Relaxed structures: P63/mmc Co(0001) on P63/mmc C(0001)

1 cell of Co(0001) on 1 of C(0001), with [1-210] along [11-20]; the film is strained by −0.4% and −0.4% in the plane and +0.5% along its normal. The learned potential PET-MAD placed the film on the substrate, for up to three pairs of terminations. DFT then relaxed up to 6 Å on each side of the interface, with the rest of the substrate held and the rest of the film rigid, and the same atoms of each slab alone.

The interface (C8Co6), relaxed in r2SCAN+rVV10:
14
Lattice="2.456 0 0 -1.228 2.1269 0 0 0 35.84" pbc="T T F"
C -0.019 1.413 6.686
C 1.209 2.122 6.686
C 1.222 0.707 10.19
C 1.222 2.125 10.19
C -0.034 1.304 13.66
C 1.195 2.011 13.66
C 0.366 0.015 16.99
C 1.581 0.719 16.988
Co 1.007 0.388 19.181
Co 1.003 1.797 21.11
Co 0.977 0.381 23.169
Co 0.986 1.794 25.142
Co 0.986 0.375 27.152
Co 0.986 1.794 29.163

The strained slab of P63/mmc Co(0001) alone (Co6), relaxed in r2SCAN+rVV10:
6
Lattice="2.456 0 0 -1.228 2.1269 0 0 0 24" pbc="T T F"
Co 0.991 0.372 7.025
Co 1.002 1.783 8.955
Co 0.973 0.381 11.025
Co 0.984 1.793 13.005
Co 0.984 0.375 15.016
Co 0.984 1.793 17.026
